Relaxed structures from a DFT study of Ru(dmbd)(CO) adsorbed on Ru(10-11)

They can include metastable forms and reference structures, such as a clean host or a free molecule. Learned potentials proposed many of the starting structures, and made any amorphous part.

A slab (C7H10ORu57), relaxed in rev-vdW-DF2 with the first 28 atoms held:
75
Lattice="9.7555 0 0 -4.8777 9.4871 0 0 0 25" pbc="T T F"
Ru 3.493 0 6
Ru 8.371 1.355 6
Ru 3.493 2.711 6
Ru -1.385 4.066 6
Ru 3.493 5.421 6
Ru -1.385 6.777 6
Ru 3.493 8.132 6
Ru 0.866 0 6.343
Ru 5.743 1.355 6.343
Ru 0.866 2.711 6.343
Ru 5.744 4.066 6.343
Ru 0.866 5.421 6.343
Ru 5.744 6.777 6.343
Ru 0.866 8.132 6.343
Ru 7.241 0 8.058
Ru 2.363 1.355 8.058
Ru 7.241 2.711 8.058
Ru 2.363 4.066 8.058
Ru -2.515 5.421 8.058
Ru 2.363 6.777 8.058
Ru -2.515 8.132 8.058
Ru 4.614 0 8.401
Ru -0.264 1.355 8.401
Ru 4.614 2.711 8.401
Ru -0.264 4.066 8.401
Ru 4.614 5.421 8.401
Ru -0.264 6.777 8.401
Ru 4.614 8.132 8.401
Ru 1.213 0.013 10.149
Ru 6.106 1.363 10.134
Ru 1.227 5.425 10.149
Ru 6.101 6.779 10.131
Ru 1.234 2.721 10.154
Ru 6.099 4.08 10.166
Ru 1.209 8.143 10.152
Ru 8.347 0.01 10.495
Ru 3.469 1.375 10.481
Ru 8.348 2.717 10.493
Ru 3.484 4.07 10.493
Ru -1.398 5.43 10.499
Ru 3.48 6.786 10.479
Ru -1.398 8.13 10.486
Ru 4.984 0.031 12.128
Ru 0.138 1.355 12.146
Ru 0.147 4.038 12.136
Ru 5.015 8.141 12.138
Ru 5.042 2.702 12.226
Ru 4.962 5.426 12.184
Ru 0.094 6.796 12.192
Ru 2.334 0.001 12.421
Ru 7.249 1.313 12.419
Ru -2.563 6.805 12.407
Ru 2.354 8.167 12.431
Ru 2.372 2.665 12.471
Ru 7.309 4.093 12.485
Ru 2.322 5.516 12.46
C 5.613 3.649 14.017
Ru 3.721 4.095 14.106
C 1.475 6.701 14.114
H 0.347 6.803 14.246
H 1.908 7.694 14.437
O 6.704 3.769 14.6
H 0.06 4.54 14.697
H 4.097 7.414 14.687
C 1.977 5.541 14.916
C 0.886 4.614 15.427
H 1.224 3.588 15.623
C 3.243 5.628 15.619
C 4.042 6.902 15.663
H 5.072 6.702 15.99
C 3.77 4.447 16.226
H 0.472 5.027 16.366
H 3.582 7.606 16.38
H 3.112 3.66 16.61
H 4.733 4.52 16.735

A slab (C7H10ORu57), relaxed in rev-vdW-DF2 with the first 28 atoms held:
75
Lattice="9.7555 0 0 -4.8777 9.4871 0 0 0 25" pbc="T T F"
Ru 3.493 0 6
Ru 8.371 1.355 6
Ru 3.493 2.711 6
Ru -1.385 4.066 6
Ru 3.493 5.421 6
Ru -1.385 6.777 6
Ru 3.493 8.132 6
Ru 0.866 0 6.343
Ru 5.743 1.355 6.343
Ru 0.866 2.711 6.343
Ru 5.744 4.066 6.343
Ru 0.866 5.421 6.343
Ru 5.744 6.777 6.343
Ru 0.866 8.132 6.343
Ru 7.241 0 8.058
Ru 2.363 1.355 8.058
Ru 7.241 2.711 8.058
Ru 2.363 4.066 8.058
Ru -2.515 5.421 8.058
Ru 2.363 6.777 8.058
Ru -2.515 8.132 8.058
Ru 4.614 0 8.401
Ru -0.264 1.355 8.401
Ru 4.614 2.711 8.401
Ru -0.264 4.066 8.401
Ru 4.614 5.421 8.401
Ru -0.264 6.777 8.401
Ru 4.614 8.132 8.401
Ru 1.239 0.007 10.146
Ru 6.104 1.361 10.134
Ru 1.213 2.716 10.144
Ru 6.093 4.075 10.145
Ru 1.228 5.43 10.133
Ru 6.113 6.786 10.147
Ru 1.232 8.138 10.173
Ru 8.351 0.003 10.485
Ru 3.477 1.354 10.488
Ru 8.35 2.717 10.482
Ru 3.476 4.072 10.482
Ru -1.399 5.434 10.487
Ru 3.474 6.785 10.485
Ru -1.388 8.137 10.513
Ru 0.122 1.364 12.141
Ru 5.001 2.717 12.144
Ru 0.125 4.072 12.142
Ru 5 5.421 12.141
Ru 5.05 8.136 12.138
Ru 5.02 0 12.211
Ru 0.141 6.789 12.216
Ru 7.229 1.4 12.415
Ru 2.331 2.738 12.411
Ru 7.211 4.048 12.415
Ru 2.353 5.387 12.414
Ru 2.33 0.114 12.482
Ru -2.55 6.673 12.478
Ru 2.481 8.138 12.487
C 0.672 8.127 13.881
Ru -1.261 8.137 14.107
O 1.754 8.135 14.528
H 2.532 1.117 15.339
H -2.231 5.675 15.419
C 2.482 0.032 15.454
C -2.332 6.759 15.503
H -3.366 7.113 15.521
H -3.412 9.12 15.497
C -1.296 7.454 16.201
C -1.325 8.897 16.171
H 4.664 1.242 16.307
H -0.104 5.68 16.41
H 0.804 7.178 16.722
H 0.766 9.286 16.655
C 4.649 0.246 16.772
C -0.17 6.689 16.841
H 4.462 0.381 17.851
H -0.367 6.58 17.921

A slab (C7H10ORu57), relaxed in rev-vdW-DF2 with the first 28 atoms held:
75
Lattice="9.7555 0 0 -4.8777 9.4871 0 0 0 25" pbc="T T F"
Ru 3.493 0 6
Ru 8.371 1.355 6
Ru 3.493 2.711 6
Ru -1.385 4.066 6
Ru 3.493 5.421 6
Ru -1.385 6.777 6
Ru 3.493 8.132 6
Ru 0.866 0 6.343
Ru 5.743 1.355 6.343
Ru 0.866 2.711 6.343
Ru 5.744 4.066 6.343
Ru 0.866 5.421 6.343
Ru 5.744 6.777 6.343
Ru 0.866 8.132 6.343
Ru 7.241 0 8.058
Ru 2.363 1.355 8.058
Ru 7.241 2.711 8.058
Ru 2.363 4.066 8.058
Ru -2.515 5.421 8.058
Ru 2.363 6.777 8.058
Ru -2.515 8.132 8.058
Ru 4.614 0 8.401
Ru -0.264 1.355 8.401
Ru 4.614 2.711 8.401
Ru -0.264 4.066 8.401
Ru 4.614 5.421 8.401
Ru -0.264 6.777 8.401
Ru 4.614 8.132 8.401
Ru 1.234 0.001 10.132
Ru 6.097 1.35 10.119
Ru 1.237 2.732 10.132
Ru 1.231 5.433 10.132
Ru 1.223 8.141 10.131
Ru 6.1 4.068 10.164
Ru 6.086 6.792 10.18
Ru 8.343 -0.001 10.467
Ru 3.465 1.355 10.471
Ru 8.349 2.709 10.474
Ru 3.487 4.098 10.488
Ru -1.412 5.422 10.488
Ru 3.485 6.782 10.514
Ru -1.412 8.132 10.485
Ru 4.976 2.68 12.128
Ru 0.167 6.792 12.132
Ru 0.139 9.483 12.129
Ru 0.168 1.357 12.195
Ru 0.103 4.036 12.183
Ru 4.999 5.428 12.2
Ru 4.996 8.161 12.17
Ru 2.387 0.004 12.424
Ru 2.359 2.733 12.442
Ru 2.318 5.399 12.42
Ru -2.482 6.814 12.444
Ru 7.221 1.372 12.471
Ru 7.23 4.112 12.509
Ru 2.32 8.12 12.518
C 8.717 0.596 13.659
O 3.832 8.826 14.016
Ru -1.051 2.644 14.091
C 6.449 5.369 14.136
H 5.329 5.512 14.274
H -2.819 6.343 14.45
H 4.943 3.282 14.672
H -0.646 5.951 14.755
C 6.908 4.176 14.902
C 5.777 3.294 15.396
H 6.071 2.252 15.564
C -1.558 4.136 15.572
C -0.692 5.364 15.687
H 0.339 5.092 15.952
C -1.148 2.903 16.202
H 5.392 3.71 16.346
H -1.086 6.023 16.483
H 7.885 2.199 16.621
H -0.182 2.907 16.715

A slab (C7H10ORu57), relaxed in rev-vdW-DF2 with the first 28 atoms held:
75
Lattice="9.7555 0 0 -4.8777 9.4871 0 0 0 25" pbc="T T F"
Ru 3.493 0 6
Ru 8.371 1.355 6
Ru 3.493 2.711 6
Ru -1.385 4.066 6
Ru 3.493 5.421 6
Ru -1.385 6.777 6
Ru 3.493 8.132 6
Ru 0.866 0 6.343
Ru 5.743 1.355 6.343
Ru 0.866 2.711 6.343
Ru 5.744 4.066 6.343
Ru 0.866 5.421 6.343
Ru 5.744 6.777 6.343
Ru 0.866 8.132 6.343
Ru 7.241 0 8.058
Ru 2.363 1.355 8.058
Ru 7.241 2.711 8.058
Ru 2.363 4.066 8.058
Ru -2.515 5.421 8.058
Ru 2.363 6.777 8.058
Ru -2.515 8.132 8.058
Ru 4.614 0 8.401
Ru -0.264 1.355 8.401
Ru 4.614 2.711 8.401
Ru -0.264 4.066 8.401
Ru 4.614 5.421 8.401
Ru -0.264 6.777 8.401
Ru 4.614 8.132 8.401
Ru 6.092 1.375 10.15
Ru 1.254 2.711 10.125
Ru 1.227 5.429 10.142
Ru 1.237 8.139 10.121
Ru 1.209 0 10.151
Ru 6.108 4.072 10.153
Ru 6.105 6.772 10.166
Ru 8.347 -0.001 10.487
Ru 3.461 1.359 10.493
Ru -1.382 2.7 10.45
Ru 3.471 4.072 10.484
Ru -1.392 5.427 10.496
Ru 3.458 6.767 10.507
Ru -1.41 8.137 10.483
Ru 5.01 0.012 12.128
Ru 0.135 1.359 12.123
Ru 5.014 2.708 12.13
Ru 0.081 3.993 12.149
Ru 5.003 5.444 12.138
Ru 5.025 8.133 12.143
Ru 0.131 6.899 12.157
Ru 2.339 0.003 12.422
Ru 7.223 1.366 12.421
Ru 2.355 8.182 12.42
Ru 2.355 2.705 12.458
Ru 7.224 4.013 12.544
Ru -2.481 6.818 12.496
Ru 2.344 5.455 12.614
Ru -0.681 5.307 13.966
C 2.847 4.251 14.389
C 7.157 4.79 14.432
H 2.207 3.362 14.607
H 3.911 4.059 14.562
C 2.376 5.542 14.848
H 4.416 6.286 14.908
H 3.194 7.558 15.118
C 3.435 6.508 15.348
H 0.99 7.935 15.261
O 6.469 4.883 15.401
C 1.021 5.754 15.401
H 0.506 3.643 15.752
C 0.167 4.681 15.811
C 0.696 7.129 15.949
H -0.382 7.232 16.143
H 3.528 6.421 16.448
H -0.555 4.877 16.61
H 1.218 7.29 16.911
